Relaxed structures: P-3m1 La2O2Se(0001) on Ia-3 Gd2O3(110)

11 cells of La2O2Se(0001) on 2 of Gd2O3(110), with [5-4-10] along [001]; the film is strained by +4.7% and −1.8% in the plane and −1.1% along its normal. The learned potential PET-MAD placed the film on the substrate, for up to three pairs of terminations. DFT then relaxed up to 6 Å on each side of the interface, with the rest of the substrate held and the rest of the film rigid, and the same atoms of each slab alone.

The interface (80 Gd, 66 La, 186 O and 33 Se atoms), relaxed in r2SCAN+rVV10:
365
Lattice="6.1873 8.7502 0 -12.3746 8.7502 0 0 0 51.84" pbc="T T F"
O -7.148 9.618 6.721
O 2.133 9.618 6.721
O -5.309 5.198 6.839
Gd 1.771 5.185 6.792
O -3.78 8.121 6.76
O 5.501 8.121 6.76
O -8.402 13.948 6.839
Gd -1.323 13.935 6.792
O -0.416 5.6 6.95
Gd -1.784 7.336 6.991
Gd -7.927 11.725 6.987
Gd 1.354 11.725 6.987
O -3.51 14.35 6.95
Gd -4.878 16.086 6.991
O 2.098 3.131 7.064
O -2.712 3.303 7.126
Gd -4.987 9.948 7.143
Gd 4.294 9.948 7.143
O -0.996 11.882 7.064
O -5.806 12.053 7.126
Gd -4.83 6.703 8.339
Gd 4.451 6.703 8.339
O -10.045 8.646 8.319
O -0.764 8.646 8.319
O -7.197 6.516 8.461
O 2.084 6.516 8.461
O -0.491 2.303 8.612
Gd -1.507 4.33 8.576
Gd -7.763 8.736 8.64
Gd 1.518 8.736 8.64
O -3.585 11.053 8.612
Gd -4.601 13.081 8.576
O -2.595 6.398 8.747
O -5.688 15.149 8.747
Gd -10.669 10.774 8.92
Gd -1.388 10.774 8.92
O -5.512 8.861 8.985
O 3.769 8.861 8.985
O -8.318 10.929 8.987
O 0.962 10.929 8.987
Gd -1.333 7.495 10.342
Gd -4.427 16.245 10.342
O -2.601 3.291 10.383
O -5.173 5.671 10.361
O -5.694 12.041 10.383
O -8.266 14.421 10.361
Gd -1.362 1.392 10.549
O -0.475 5.331 10.472
Gd -4.455 10.142 10.549
O -3.569 14.081 10.472
O 2.074 3.515 10.62
Gd -7.538 5.739 10.558
Gd 1.743 5.739 10.558
O -1.02 12.266 10.62
O -8.447 7.917 10.705
O 0.834 7.917 10.705
O -11.51 9.545 10.721
O -2.229 9.545 10.721
Gd -4.825 3.442 10.78
Gd -7.919 12.193 10.78
O -5.331 8.743 12.069
O 3.95 8.743 12.069
Gd -1.741 4.512 12.151
O -2.355 6.801 12.164
Gd -4.835 13.262 12.151
O -5.448 15.552 12.164
O -8.542 10.623 12.294
O 0.739 10.623 12.294
Gd 1.547 2.188 12.389
Gd -4.641 6.563 12.389
Gd 4.641 6.563 12.389
Gd -1.547 10.938 12.389
O -0.739 2.502 12.483
O -3.833 11.252 12.483
O -6.926 6.324 12.614
O 2.355 6.324 12.614
Gd -7.54 8.613 12.626
Gd 1.741 8.613 12.626
O -3.95 4.383 12.708
O -7.043 13.133 12.708
Gd -1.353 0.957 14.046
Gd -4.447 9.707 14.046
O 2.238 3.554 14.117
O -0.856 5.189 14.13
O -0.856 12.304 14.117
O -3.95 13.939 14.13
O -11.365 9.626 14.211
O -2.084 9.626 14.211
Gd -1.741 7.382 14.283
Gd -7.928 11.757 14.283
Gd 1.353 11.757 14.283
Gd -4.835 16.132 14.283
O -4.104 7.485 14.436
O 5.177 7.485 14.436
O -8.792 7.807 14.355
O 0.489 7.807 14.355
O -6.676 9.857 14.449
O 2.605 9.857 14.449
Gd -7.928 5.606 14.521
Gd 1.353 5.606 14.521
Gd 1.353 2.325 15.94
O -3.833 4.3 15.858
Gd -1.741 11.075 15.94
O -6.926 13.05 15.858
O -1.01 2.14 15.953
O -4.104 10.891 15.953
O -6.676 6.7 16.083
O 2.605 6.7 16.083
Gd -1.547 4.375 16.177
Gd -7.734 8.75 16.177
Gd 1.547 8.75 16.177
Gd -4.641 13.125 16.177
O -8.792 10.8 16.272
O 0.489 10.8 16.272
Gd -4.447 6.426 16.415
O -2.084 6.61 16.402
Gd -7.54 15.176 16.415
O -5.177 15.36 16.402
O 0.739 4.45 16.497
O -2.355 13.201 16.497
Gd -4.447 3.144 17.834
Gd -7.54 11.894 17.834
O -8.792 7.643 17.906
O 0.489 7.643 17.906
O -11.364 10.015 17.919
O -2.083 10.015 17.919
O -6.676 9.694 18
O 2.605 9.693 18
Gd -1.353 1.368 18.072
Gd -7.54 5.743 18.072
Gd 1.741 5.743 18.072
O -4.104 7.875 18.144
O 5.177 7.875 18.144
Gd -4.447 10.118 18.072
O -2.238 3.562 18.225
O -5.331 5.196 18.238
O -5.331 12.312 18.225
O -8.425 13.946 18.238
Gd -11.022 7.794 18.31
Gd -1.741 7.794 18.31
O 0.845 4.372 19.627
O -2.237 13.118 19.637
Gd -7.964 8.889 19.722
Gd 1.346 8.888 19.698
O -8.553 11.168 19.723
O 0.766 11.161 19.72
O -2.362 6.27 19.877
Gd -10.826 10.928 19.939
Gd -1.548 10.941 19.924
O -5.471 15 19.911
Gd -4.628 6.589 19.957
Gd 4.637 6.586 19.971
O 2.339 6.894 20.049
O -6.936 6.884 20.069
O -0.731 1.925 20.248
Gd -1.345 4.266 20.184
O -3.814 10.676 20.174
Gd -4.452 12.973 20.199
O -0.86 8.771 20.315
O -10.171 8.739 20.358
Gd -7.54 5.33 21.616
Gd 1.699 5.365 21.606
O 2.377 9.589 21.635
O -3.958 7.901 21.722
O -7.11 9.565 21.686
O -8.352 13.986 21.721
O -5.164 5.27 21.753
O 5.281 7.919 21.802
Gd 1.448 11.828 21.788
O 2.071 3.149 21.936
O -2.524 3.433 21.927
Gd -7.917 11.758 21.855
O -0.885 11.895 21.909
O -5.695 12.101 21.873
O -0.52 5.559 21.96
Gd -1.736 7.438 21.978
O -3.573 14.166 22.034
Gd -4.899 16.01 22.036
Gd -4.846 9.934 22.117
Gd -1.624 1.28 22.247
O -0.572 8.709 23.447
O 1.956 6.595 23.518
Gd 4.379 6.581 23.471
Gd -4.889 6.696 23.483
Gd 1.661 8.843 23.499
O -3.449 10.981 23.473
O -7.206 6.43 23.58
O -10.134 8.637 23.587
Gd -7.854 8.602 23.602
Gd -1.539 4.483 23.694
Gd -10.675 10.73 23.748
Gd -1.269 10.781 23.708
Gd -4.57 12.945 23.698
O -5.912 14.724 23.684
O -0.473 2.416 23.829
O -2.698 6.408 23.942
O 1.19 11.013 23.888
O -5.616 8.812 24.015
O -8.385 11.06 23.988
O 3.807 8.665 24.341
O -0.138 5.185 25.423
O -3.248 13.689 25.428
O -2.517 3.708 25.537
O -5.015 5.529 25.527
O 3.725 5.893 25.637
O -0.892 11.8 25.609
O -6.025 12.076 25.62
O -7.8 8.288 25.827
La 1.451 6.533 25.943
O -10.537 11.143 25.91
La -7.385 5.776 26.003
O -3.455 8.869 26.079
La 1.561 11.937 26.075
La -8.37 12.335 26.056
La -5.698 9.616 26.205
O -5.513 16.233 26.254
La -3.017 6.591 26.376
La 4.744 8.014 26.529
La -0.432 3.227 26.58
La -9.926 8.855 26.636
La -5.042 13.962 26.739
La -2.132 10.488 26.983
Se 2.351 9.064 28.05
Se 1.415 4.874 28.434
Se -5.385 7.359 28.436
Se -1.28 8.069 28.459
Se -8.12 10.515 28.485
Se 0.15 0.98 28.576
Se -2.617 4.236 28.564
Se -9.279 6.563 28.562
Se -4.359 11.417 28.556
Se -0.334 12.22 28.623
Se -7.243 14.501 28.628
La -2.053 1.847 30.545
La -4.834 5.034 30.536
La -0.89 5.782 30.536
La -7.61 8.174 30.536
La 0.23 9.8 30.54
La -10.444 11.35 30.546
La 3.007 6.591 30.558
La -3.721 8.947 30.555
La -6.544 12.166 30.573
La -2.575 12.971 30.572
La -5.405 16.126 30.573
O -0.326 3.44 31.173
O -7.075 5.826 31.173
O -3.138 6.622 31.173
O 0.799 7.417 31.173
O 4.737 8.213 31.173
O -9.888 9.008 31.173
O -5.951 9.803 31.173
O -2.013 10.599 31.173
O 1.924 11.394 31.173
O -8.763 12.985 31.173
O -4.826 13.781 31.173
O -2.031 1.8 32.923
O -4.843 4.982 32.923
O -0.906 5.778 32.923
O 3.031 6.573 32.923
O -7.656 8.164 32.923
O -3.719 8.96 32.923
O 0.219 9.755 32.923
O -10.468 11.346 32.923
O -6.531 12.142 32.923
O -2.594 12.937 32.923
O -5.406 16.119 32.923
La -0.336 3.41 33.545
La -7.086 5.796 33.545
La -3.148 6.592 33.545
La 0.789 7.387 33.545
La 4.726 8.183 33.545
La -9.898 8.978 33.545
La -5.961 9.774 33.545
La -2.024 10.569 33.545
La 1.914 11.365 33.545
La -8.773 12.956 33.545
La -4.836 13.751 33.545
Se 0.229 1.026 35.587
Se -2.583 4.207 35.587
Se 1.354 5.003 35.587
Se -5.396 7.389 35.587
Se -1.458 8.185 35.587
Se 2.479 8.98 35.587
Se -8.208 10.571 35.587
Se -4.271 11.367 35.587
Se -0.333 12.162 35.587
Se -7.083 14.549 35.587
Se -3.146 15.344 35.587
La -2.021 1.826 37.628
La -4.833 5.008 37.628
La -0.896 5.803 37.628
La 3.042 6.599 37.628
La -7.646 8.19 37.628
La -3.708 8.985 37.628
La 0.229 9.781 37.628
La -10.458 11.372 37.628
La -6.521 12.167 37.628
La -2.583 12.963 37.628
La -5.396 16.144 37.628
O -0.326 3.44 38.25
O -7.075 5.826 38.25
O -3.138 6.622 38.25
O 0.799 7.417 38.25
O 4.737 8.213 38.25
O -9.888 9.008 38.25
O -5.951 9.803 38.25
O -2.013 10.599 38.25
O 1.924 11.394 38.25
O -8.763 12.985 38.25
O -4.826 13.781 38.25
O -2.031 1.8 40
O -4.843 4.982 40
O -0.906 5.778 40
O 3.031 6.573 40
O -7.656 8.164 40
O -3.719 8.96 40
O 0.219 9.755 40
O -10.468 11.346 40
O -6.531 12.142 40
O -2.594 12.937 40
O -5.406 16.119 40
La -0.336 3.41 40.622
La -7.086 5.796 40.622
La -3.148 6.592 40.622
La 0.789 7.387 40.622
La 4.726 8.183 40.622
La -9.898 8.978 40.622
La -5.961 9.774 40.622
La -2.024 10.569 40.622
La 1.914 11.365 40.622
La -8.773 12.956 40.622
La -4.836 13.751 40.622
Se 0.233 1.042 42.677
Se -2.58 4.224 42.677
Se 1.358 5.02 42.677
Se -9.329 6.611 42.677
Se -5.392 7.406 42.677
Se -1.455 8.201 42.677
Se 2.483 8.997 42.677
Se -8.204 10.588 42.677
Se -4.267 11.383 42.677
Se -0.33 12.179 42.677
Se -7.079 14.565 42.677
La -2.012 1.87 44.735
La -4.824 5.052 44.735
La -0.887 5.848 44.735
La 3.05 6.643 44.735
La -7.637 8.234 44.735
La -3.7 9.03 44.735
La 0.238 9.825 44.735
La -10.449 11.416 44.735
La -6.512 12.211 44.735
La -2.575 13.007 44.735
La -5.387 16.189 44.735
O -0.321 3.4 45.267
O -7.071 5.787 45.267
O -3.134 6.582 45.267
O 0.804 7.378 45.267
O 4.741 8.173 45.267
O -9.883 8.969 45.267
O -5.946 9.764 45.267
O -2.009 10.559 45.267
O 1.929 11.355 45.267
O -8.758 12.946 45.267
O -4.821 13.741 45.267

The strained slab of P-3m1 La2O2Se(0001) alone (66 La, 66 O and 33 Se atoms), relaxed in r2SCAN+rVV10:
165
Lattice="6.1873 8.7502 0 -12.3746 8.7502 0 0 0 33.6" pbc="T T F"
O -2.041 1.818 7.138
O -4.854 4.995 7.138
O -0.917 5.794 7.138
O 3.019 6.593 7.137
O -7.663 8.179 7.137
O -3.73 8.972 7.138
O 0.205 9.774 7.138
O -10.479 11.359 7.138
O -6.545 12.162 7.137
O -2.604 12.953 7.138
O -5.417 16.137 7.138
La -0.351 3.355 7.681
La -7.102 5.74 7.68
La -3.163 6.537 7.681
La 0.774 7.332 7.681
La 4.71 8.129 7.681
La -9.915 8.924 7.681
La -5.976 9.714 7.681
La -2.038 10.514 7.681
La 1.897 11.312 7.681
La -8.787 12.899 7.681
La -4.852 13.697 7.681
Se 0.216 0.999 9.72
Se -2.597 4.182 9.72
Se 1.341 4.977 9.72
Se -5.409 7.362 9.72
Se -1.472 8.159 9.72
Se 2.465 8.955 9.72
Se -8.221 10.545 9.72
Se -4.285 11.341 9.719
Se -0.347 12.136 9.72
Se -7.097 14.523 9.72
Se -3.159 15.318 9.72
La -2.026 1.814 11.761
La -4.838 4.995 11.761
La -0.901 5.791 11.761
La 3.036 6.587 11.761
La -7.651 8.177 11.761
La -3.713 8.973 11.761
La 0.224 9.768 11.761
La -10.463 11.36 11.761
La -6.526 12.155 11.761
La -2.588 12.95 11.761
La -5.401 16.132 11.761
O -0.328 3.429 12.385
O -7.078 5.816 12.385
O -3.141 6.611 12.385
O 0.797 7.407 12.385
O 4.734 8.202 12.385
O -9.891 8.998 12.385
O -5.953 9.793 12.385
O -2.016 10.588 12.385
O 1.922 11.384 12.385
O -8.766 12.975 12.385
O -4.828 13.77 12.385
O -2.034 1.79 14.135
O -4.846 4.972 14.135
O -0.909 5.767 14.135
O 3.029 6.563 14.135
O -7.659 8.154 14.135
O -3.721 8.949 14.135
O 0.216 9.745 14.135
O -10.471 11.336 14.135
O -6.534 12.131 14.135
O -2.596 12.927 14.135
O -5.409 16.108 14.135
La -0.339 3.399 14.757
La -7.088 5.786 14.757
La -3.151 6.581 14.757
La 0.786 7.377 14.757
La 4.724 8.172 14.757
La -9.901 8.968 14.757
La -5.964 9.763 14.757
La -2.026 10.559 14.757
La 1.911 11.354 14.757
La -8.776 12.945 14.757
La -4.839 13.741 14.757
Se 0.227 1.015 16.799
Se -2.586 4.197 16.799
Se 1.352 4.992 16.799
Se -5.398 7.379 16.799
Se -1.461 8.174 16.799
Se 2.477 8.97 16.799
Se -8.211 10.561 16.799
Se -4.273 11.356 16.799
Se -0.336 12.152 16.799
Se -7.086 14.538 16.799
Se -3.148 15.333 16.799
La -2.024 1.815 18.84
La -4.836 4.997 18.84
La -0.899 5.793 18.84
La 3.039 6.588 18.84
La -7.648 8.179 18.84
La -3.711 8.975 18.84
La 0.226 9.77 18.84
La -10.461 11.361 18.84
La -6.523 12.157 18.84
La -2.586 12.952 18.84
La -5.399 16.134 18.84
O -0.328 3.429 19.462
O -7.078 5.816 19.462
O -3.141 6.611 19.462
O 0.797 7.407 19.462
O 4.734 8.202 19.462
O -9.891 8.998 19.462
O -5.953 9.793 19.462
O -2.016 10.588 19.462
O 1.922 11.384 19.462
O -8.766 12.975 19.462
O -4.828 13.77 19.462
O -2.034 1.79 21.212
O -4.846 4.972 21.212
O -0.909 5.767 21.212
O 3.029 6.563 21.212
O -7.659 8.154 21.212
O -3.721 8.949 21.212
O 0.216 9.745 21.212
O -10.471 11.336 21.212
O -6.534 12.131 21.212
O -2.596 12.927 21.212
O -5.409 16.108 21.212
La -0.339 3.399 21.834
La -7.088 5.786 21.834
La -3.151 6.581 21.834
La 0.786 7.377 21.834
La 4.724 8.172 21.834
La -9.901 8.968 21.834
La -5.964 9.763 21.834
La -2.026 10.559 21.834
La 1.911 11.354 21.834
La -8.776 12.945 21.834
La -4.839 13.741 21.834
Se 0.23 1.032 23.889
Se -2.582 4.214 23.889
Se 1.355 5.009 23.889
Se -9.332 6.6 23.889
Se -5.395 7.396 23.889
Se -1.457 8.191 23.889
Se 2.48 8.986 23.889
Se -8.207 10.577 23.889
Se -4.27 11.373 23.889
Se -0.332 12.168 23.889
Se -7.082 14.555 23.889
La -2.015 1.86 25.947
La -4.827 5.042 25.947
La -0.89 5.837 25.947
La 3.048 6.633 25.947
La -7.64 8.223 25.947
La -3.702 9.019 25.947
La 0.235 9.814 25.947
La -10.452 11.405 25.947
La -6.515 12.201 25.947
La -2.577 12.996 25.947
La -5.39 16.178 25.947
O -0.324 3.39 26.479
O -7.074 5.776 26.479
O -3.136 6.572 26.479
O 0.801 7.367 26.479
O 4.739 8.163 26.479
O -9.886 8.958 26.479
O -5.949 9.754 26.479
O -2.011 10.549 26.479
O 1.926 11.345 26.479
O -8.761 12.935 26.479
O -4.824 13.731 26.479

The interface (80 Gd, 66 La, 186 O and 33 Se atoms), relaxed in r2SCAN+rVV10:
365
Lattice="6.1873 8.7502 0 -12.3746 8.7502 0 0 0 51.84" pbc="T T F"
O 0.876 4.303 6.663
O -8.52 11.083 6.728
O 0.761 11.083 6.728
O -2.218 13.053 6.663
O -2.565 5.975 6.894
O -6.801 7.079 6.942
O 2.48 7.079 6.942
Gd -8.03 8.959 6.862
Gd 1.25 8.959 6.862
O -5.659 14.725 6.894
Gd 1.564 2.264 7.037
Gd -1.53 11.014 7.037
Gd -4.621 6.597 7.052
Gd 4.66 6.597 7.052
O -0.645 2.017 7.234
Gd -1.237 4.229 7.198
O -3.738 10.767 7.234
Gd -4.33 12.979 7.198
O -10.089 8.773 7.263
O -0.808 8.773 7.263
Gd -7.53 5.41 8.356
Gd 1.751 5.41 8.356
O -5.194 5.288 8.633
Gd -1.749 7.345 8.646
O -3.969 7.934 8.57
O 5.312 7.934 8.57
O -7.052 9.601 8.645
O 2.229 9.601 8.645
O -8.288 14.038 8.633
Gd -4.843 16.096 8.646
Gd -7.906 11.785 8.737
Gd 1.375 11.785 8.737
O 2.132 3.162 8.937
O -2.598 3.417 8.868
O -0.466 5.474 8.881
O -0.961 11.912 8.937
O -5.691 12.168 8.868
O -3.559 14.224 8.881
Gd -1.718 1.28 8.968
Gd -4.812 10.03 8.968
O -10.02 8.64 10.281
O -0.739 8.64 10.281
O -7.184 6.539 10.361
O 2.097 6.539 10.361
Gd -4.848 6.729 10.406
Gd 4.433 6.729 10.406
O -0.471 2.337 10.538
O -3.565 11.087 10.538
Gd -1.538 4.38 10.62
Gd -7.742 8.751 10.631
Gd 1.539 8.751 10.631
Gd -4.632 13.13 10.62
O -2.618 6.421 10.68
O -5.712 15.171 10.68
Gd -10.624 10.786 10.846
Gd -1.343 10.786 10.846
O -5.444 8.827 10.938
O 3.837 8.827 10.938
O -8.28 10.966 10.854
O 1.001 10.966 10.854
Gd -10.634 7.519 12.22
Gd -1.353 7.519 12.22
O -2.605 3.268 12.291
O -5.177 5.64 12.304
O -5.699 12.018 12.291
O -8.271 14.39 12.304
O -0.489 5.318 12.386
O -3.582 14.069 12.386
Gd -1.353 1.368 12.457
O 2.083 3.5 12.529
Gd -7.54 5.743 12.457
Gd 1.741 5.743 12.457
Gd -4.447 10.118 12.457
O -1.01 12.25 12.529
O -8.425 7.937 12.611
O 0.856 7.937 12.611
O -11.519 9.571 12.623
O -2.238 9.571 12.623
Gd -4.835 3.418 12.695
Gd -7.928 12.169 12.695
O -5.331 8.743 14.032
O 3.95 8.743 14.032
Gd -1.741 4.512 14.114
O -2.355 6.801 14.127
Gd -4.835 13.262 14.114
O -5.448 15.552 14.127
O -8.542 10.623 14.257
O 0.739 10.623 14.257
Gd 1.547 2.188 14.352
O -0.739 2.502 14.446
Gd -4.641 6.563 14.352
Gd 4.641 6.563 14.352
Gd -1.547 10.938 14.352
O -3.833 11.252 14.446
O -6.926 6.324 14.577
O 2.355 6.324 14.577
Gd -7.54 8.613 14.589
Gd 1.741 8.613 14.589
O -3.95 4.383 14.671
O -7.043 13.133 14.671
Gd -1.353 0.957 16.009
Gd -4.447 9.707 16.009
O 2.238 3.554 16.08
O -0.856 5.189 16.093
O -0.856 12.304 16.08
O -3.95 13.939 16.093
Gd -1.741 7.382 16.246
O -11.365 9.626 16.174
O -2.084 9.626 16.174
Gd -7.928 11.757 16.246
Gd 1.353 11.757 16.246
Gd -4.835 16.132 16.246
O -8.792 7.807 16.318
O 0.489 7.807 16.318
O -4.104 7.485 16.399
O 5.177 7.485 16.399
O -6.676 9.857 16.412
O 2.605 9.857 16.412
Gd -7.928 5.606 16.484
Gd 1.353 5.606 16.484
O -3.833 4.3 17.821
O -6.926 13.05 17.821
O -1.01 2.14 17.916
Gd 1.353 2.325 17.903
O -4.104 10.891 17.916
Gd -1.741 11.075 17.903
O -6.676 6.7 18.046
O 2.605 6.7 18.046
Gd -1.547 4.375 18.141
Gd -7.734 8.75 18.141
Gd 1.547 8.75 18.141
Gd -4.641 13.125 18.141
O -8.792 10.8 18.235
O 0.489 10.8 18.235
Gd -4.447 6.426 18.378
O -2.084 6.61 18.366
Gd -7.54 15.176 18.378
O -5.177 15.36 18.366
O 0.739 4.45 18.46
O -2.355 13.201 18.46
Gd -4.447 3.16 19.774
O 0.489 7.618 19.83
Gd -7.508 11.903 19.791
O -8.801 7.646 19.875
O 2.606 9.709 19.895
O -11.381 9.995 19.857
O -2.077 10.041 19.92
Gd -1.38 1.372 20.016
Gd -7.551 5.731 20.027
Gd 1.785 5.742 20.026
O -6.658 9.688 19.987
O -4.097 7.896 20.079
Gd -4.424 10.141 20.054
O -2.247 3.61 20.24
O -5.345 5.209 20.195
Gd -1.737 7.807 20.227
O 5.172 7.869 20.151
O -5.286 12.311 20.205
O -8.373 13.948 20.245
Gd -4.87 16.531 20.257
O 0.811 4.415 21.623
Gd 1.403 8.864 21.628
O -8.636 11.128 21.584
O 0.712 11.136 21.622
O -2.19 13.038 21.624
Gd -7.942 8.871 21.693
O -2.408 6.322 21.821
O -5.389 14.957 21.846
Gd 1.501 2.213 21.864
Gd -4.67 6.612 21.93
O -6.949 6.854 22.017
O 2.37 6.863 21.963
Gd -1.518 10.902 22.009
O -0.713 2.022 22.058
Gd -7.734 15.309 22.11
O -10.141 8.766 22.248
O -0.833 8.763 22.22
O -3.847 10.649 22.249
Gd -1.371 4.356 22.262
Gd -4.453 12.932 22.264
O 2.635 9.548 23.295
Gd 1.627 5.394 23.531
Gd -1.175 13.92 23.488
O -5.068 5.154 23.643
Gd 1.624 11.666 23.62
Gd -1.894 7.61 23.692
O -4.109 7.915 23.732
Gd -8.159 11.793 23.667
O -5.998 12.185 23.684
Gd -4.643 16.048 23.682
O -6.743 16.697 23.732
O -7.286 9.561 23.79
O -8.499 14.019 23.788
Gd -1.496 1.2 23.87
O 1.882 3.136 23.971
O -2.363 3.34 23.977
O -0.52 5.944 23.989
Gd -5.134 10.054 24.035
O -3.45 14.123 24.052
O -0.716 11.666 24.174
O -7.212 6.226 25.443
La -4.855 6.438 25.747
O -1.528 8.674 25.726
O 1.862 10.874 25.684
O -0.307 1.713 25.826
O -9.892 7.715 25.761
O -4.436 11.555 25.821
O 1.538 5.574 25.866
O -8.279 11.373 25.901
O -2.709 5.452 25.998
O -5.476 8.748 25.951
La -7.797 8.94 26.232
O -6.948 15.135 26.197
La 1.727 3.192 26.343
La -0.163 10.533 26.392
La -6.44 12.815 26.408
La -2.894 14.145 26.398
La -2.416 3.166 26.476
La 3.278 6.899 26.474
La -0.767 6.487 26.551
La -5.749 17.08 26.763
La -3.75 9.804 27.034
Se 0.775 8.263 28.427
Se -7.255 6.759 28.541
Se -10.033 9.83 28.54
Se -2.098 11.688 28.509
Se -8.875 13.657 28.548
Se -4.526 3.533 28.575
Se -0.411 4.226 28.551
Se -3.225 7.382 28.63
Se 4.419 9.04 28.557
Se -6.14 10.646 28.62
Se -4.958 14.59 28.594
La 0.084 1.896 30.61
La -2.736 5.078 30.594
La 1.237 5.886 30.607
La -9.445 7.471 30.595
La -5.537 8.26 30.599
La -1.571 9.057 30.625
La 2.315 9.908 30.589
La -8.341 11.432 30.616
La -4.41 12.268 30.624
La -0.455 13.111 30.594
La -7.227 15.426 30.615
O -2.144 2.736 31.228
O 1.793 3.532 31.228
O -4.957 5.918 31.228
O -1.02 6.713 31.228
O 2.918 7.509 31.228
O -11.707 8.304 31.228
O -7.769 9.1 31.228
O -3.832 9.895 31.228
O 0.105 10.691 31.228
O -6.644 13.077 31.228
O -2.707 13.873 31.228
O 0.087 1.892 32.978
O -2.725 5.074 32.978
O 1.212 5.87 32.978
O -9.475 7.461 32.978
O -5.537 8.256 32.978
O -1.6 9.052 32.978
O 2.337 9.847 32.978
O -8.35 11.438 32.978
O -4.413 12.233 32.978
O -0.475 13.029 32.978
O -7.225 15.415 32.978
La -2.155 2.706 33.6
La 1.782 3.502 33.6
La -4.967 5.888 33.6
La -1.03 6.684 33.6
La 2.907 7.479 33.6
La -7.78 9.07 33.6
La -3.842 9.866 33.6
La 0.095 10.661 33.6
La -6.655 13.047 33.6
La -2.717 13.843 33.6
La -5.53 17.025 33.6
Se -4.402 3.504 35.642
Se -0.465 4.299 35.642
Se 3.473 5.095 35.642
Se -7.214 6.686 35.642
Se -3.277 7.481 35.642
Se 0.66 8.277 35.642
Se 4.598 9.072 35.642
Se -10.027 9.868 35.642
Se -6.089 10.663 35.642
Se -2.152 11.459 35.642
Se -4.965 14.64 35.642
La 0.098 1.918 37.683
La -2.715 5.1 37.683
La 1.223 5.895 37.683
La -9.465 7.486 37.683
La -5.527 8.282 37.683
La -1.59 9.077 37.683
La 2.348 9.872 37.683
La -8.34 11.463 37.683
La -4.402 12.259 37.683
La -0.465 13.054 37.683
La -7.215 15.441 37.683
O -2.144 2.736 38.305
O 1.793 3.532 38.305
O -4.957 5.918 38.305
O -1.02 6.713 38.305
O 2.918 7.509 38.305
O -11.707 8.304 38.305
O -7.769 9.1 38.305
O -3.832 9.895 38.305
O 0.105 10.691 38.305
O -6.644 13.077 38.305
O -2.707 13.873 38.305
O 0.087 1.892 40.055
O -2.725 5.074 40.055
O 1.212 5.87 40.055
O -9.475 7.461 40.055
O -5.537 8.256 40.055
O -1.6 9.052 40.055
O 2.337 9.847 40.055
O -8.35 11.438 40.055
O -4.413 12.233 40.055
O -0.475 13.029 40.055
O -7.225 15.415 40.055
La -2.155 2.706 40.677
La 1.782 3.502 40.677
La -4.967 5.888 40.677
La -1.03 6.684 40.677
La 2.907 7.479 40.677
La -7.78 9.07 40.677
La -3.842 9.866 40.677
La 0.095 10.661 40.677
La -6.655 13.047 40.677
La -2.717 13.843 40.677
La -5.53 17.025 40.677
Se -4.398 3.521 42.732
Se -0.461 4.316 42.732
Se 3.476 5.111 42.732
Se -7.211 6.703 42.732
Se -3.273 7.498 42.732
Se 0.664 8.293 42.732
Se 4.601 9.089 42.732
Se -10.023 9.884 42.732
Se -6.086 10.68 42.732
Se -2.148 11.475 42.732
Se -4.961 14.657 42.732
La 0.106 1.962 44.79
La -2.706 5.144 44.79
La 1.231 5.939 44.79
La -9.456 7.53 44.79
La -5.518 8.326 44.79
La -1.581 9.121 44.79
La 2.356 9.917 44.79
La -8.331 11.508 44.79
La -4.393 12.303 44.79
La -0.456 13.099 44.79
La -7.206 15.485 44.79
O -2.14 2.697 45.322
O 1.797 3.492 45.322
O -4.953 5.879 45.322
O -1.015 6.674 45.322
O 2.922 7.469 45.322
O -7.765 9.06 45.322
O -3.828 9.856 45.322
O 0.11 10.651 45.322
O -6.64 13.038 45.322
O -2.702 13.833 45.322
O -5.515 17.015 45.322
